Relaxed structures: Pnnm RuP2(101) on Pnnm FeAs2(101)

1 cell of RuP2(101) on 1 of FeAs2(101), with [010] along [010]; the film is strained by +1.8% and +1.0% in the plane and −0.2% along its normal. The learned potential PET-MAD placed the film on the substrate, for up to three pairs of terminations. DFT then relaxed up to 6 Å on each side of the interface, with the rest of the substrate held and the rest of the film rigid, and the same atoms of each slab alone.

The interface (36 As, 18 Fe, 36 P and 18 Ru atoms), relaxed in r2SCAN+rVV10:
108
Lattice="5.9521 0 0 0 5.9724 0 0 0 57.6" pbc="T T F"
As 0.867 1.219 7.203
As 2.109 4.206 7.197
Fe 2.918 2.101 7.628
Fe 0.061 5.087 7.625
As 5.118 2.955 7.774
As 3.812 5.944 7.773
As 2.159 2.828 9.64
As 0.819 5.809 9.641
Fe 2.988 0.652 10.074
Fe 5.941 3.637 10.076
As 5.124 1.507 10.478
As 3.806 4.496 10.479
As 2.158 1.445 12.116
As 0.818 4.431 12.116
Fe 0 2.266 12.564
Fe 2.976 5.252 12.564
As 5.134 0.1 13.013
As 3.794 3.087 13.013
As 2.158 0.072 14.629
As 0.818 3.058 14.629
Fe 0 0.893 15.077
Fe 2.976 3.879 15.077
As 3.794 1.714 15.526
As 5.134 4.7 15.526
As 0.818 1.685 17.142
As 2.158 4.671 17.142
Fe 2.976 2.506 17.59
Fe 0 5.492 17.59
As 3.794 0.341 18.039
As 5.134 3.327 18.039
As 0.818 0.312 19.654
As 2.158 3.298 19.654
Fe 2.976 1.133 20.103
Fe 0 4.119 20.103
As 5.134 1.954 20.552
As 3.794 4.94 20.552
As 2.158 1.925 22.168
As 0.818 4.911 22.168
Fe 0 2.746 22.616
Fe 2.976 5.732 22.616
As 5.134 0.581 23.065
As 3.794 3.567 23.065
As 2.157 0.547 24.68
As 0.819 3.533 24.68
Fe 0 1.37 25.127
Fe 2.976 4.356 25.127
As 3.786 2.197 25.572
As 5.142 5.183 25.572
As 0.82 2.175 27.198
As 2.156 5.161 27.198
Fe 0.014 0.034 27.66
Fe 2.962 3.02 27.66
As 3.807 0.821 28.025
As 5.122 3.807 28.025
P 0.737 0.851 29.684
P 2.24 3.837 29.684
Ru 2.962 1.629 30.158
Ru 0.014 4.615 30.157
P 5.195 2.349 30.538
P 3.734 5.336 30.538
P 2.217 2.399 32.238
P 0.76 5.387 32.236
Ru 2.978 0.147 32.637
Ru 5.951 3.135 32.636
P 5.204 0.891 33.043
P 3.724 3.879 33.04
P 2.234 0.959 34.739
P 0.746 3.955 34.729
Ru 0 1.701 35.139
Ru 2.976 4.685 35.143
P 3.722 2.451 35.539
P 5.211 5.421 35.549
P 0.746 2.507 37.239
P 2.234 5.482 37.249
Ru 0 0.252 37.649
Ru 2.976 3.236 37.653
P 3.722 1.002 38.049
P 5.211 3.972 38.059
P 0.746 1.058 39.749
P 2.234 4.033 39.759
Ru 2.976 1.787 40.163
Ru 0 4.776 40.159
P 5.211 2.523 40.569
P 3.722 5.526 40.559
P 2.234 2.584 42.269
P 0.746 5.581 42.26
Ru 2.976 0.339 42.673
Ru 0 3.327 42.669
P 5.211 1.074 43.079
P 3.722 4.077 43.07
P 2.234 1.136 44.78
P 0.746 4.132 44.77
Ru 0 1.878 45.18
Ru 2.976 4.862 45.183
P 3.722 2.628 45.58
P 5.211 5.598 45.59
P 0.761 2.651 47.28
P 2.218 5.639 47.282
Ru 0.013 0.421 47.655
Ru 2.966 3.407 47.654
P 3.718 1.156 48.072
P 5.215 4.14 48.073
P 0.76 1.162 49.955
P 2.226 4.148 49.957
Ru 3.049 1.91 50.069
Ru 5.886 4.897 50.07
P 5.173 2.71 50.441
P 3.765 5.699 50.442

The strained slab of Pnnm RuP2(101) alone (36 P and 18 Ru atoms), relaxed in r2SCAN+rVV10:
54
Lattice="5.9521 0 0 0 5.9724 0 0 0 33.6" pbc="T T F"
P 0.787 0.958 6.524
P 2.193 3.946 6.525
Ru 2.9 1.757 6.854
Ru 0.078 4.742 6.854
P 5.187 2.499 7.074
P 3.744 5.487 7.074
P 2.223 2.462 8.898
P 0.755 5.449 8.897
Ru 2.992 0.201 9.283
Ru 5.938 3.188 9.281
P 5.196 0.957 9.69
P 3.734 3.945 9.688
P 2.234 1.003 11.384
P 0.746 4 11.374
Ru 0.001 1.746 11.784
Ru 2.976 4.73 11.788
P 3.722 2.496 12.184
P 5.212 5.465 12.194
P 0.746 2.551 13.884
P 2.234 5.527 13.894
Ru 0.001 0.297 14.294
Ru 2.976 3.281 14.298
P 3.722 1.047 14.694
P 5.212 4.016 14.704
P 0.746 1.102 16.394
P 2.234 4.078 16.404
Ru 2.976 1.832 16.808
Ru 0.001 4.82 16.804
P 5.212 2.567 17.214
P 3.722 5.571 17.204
P 2.234 2.629 18.914
P 0.746 5.626 18.905
Ru 2.976 0.383 19.318
Ru 0.001 3.372 19.314
P 5.212 1.118 19.724
P 3.722 4.122 19.715
P 2.234 1.18 21.425
P 0.746 4.177 21.415
Ru 0.001 1.923 21.825
Ru 2.976 4.907 21.828
P 3.722 2.673 22.225
P 5.212 5.642 22.235
P 0.762 2.696 23.925
P 2.218 5.684 23.927
Ru 0.013 0.465 24.3
Ru 2.967 3.452 24.299
P 3.718 1.201 24.717
P 5.215 4.184 24.718
P 0.76 1.206 26.6
P 2.227 4.192 26.602
Ru 3.05 1.955 26.714
Ru 5.886 4.941 26.715
P 5.174 2.754 27.087
P 3.766 5.743 27.087
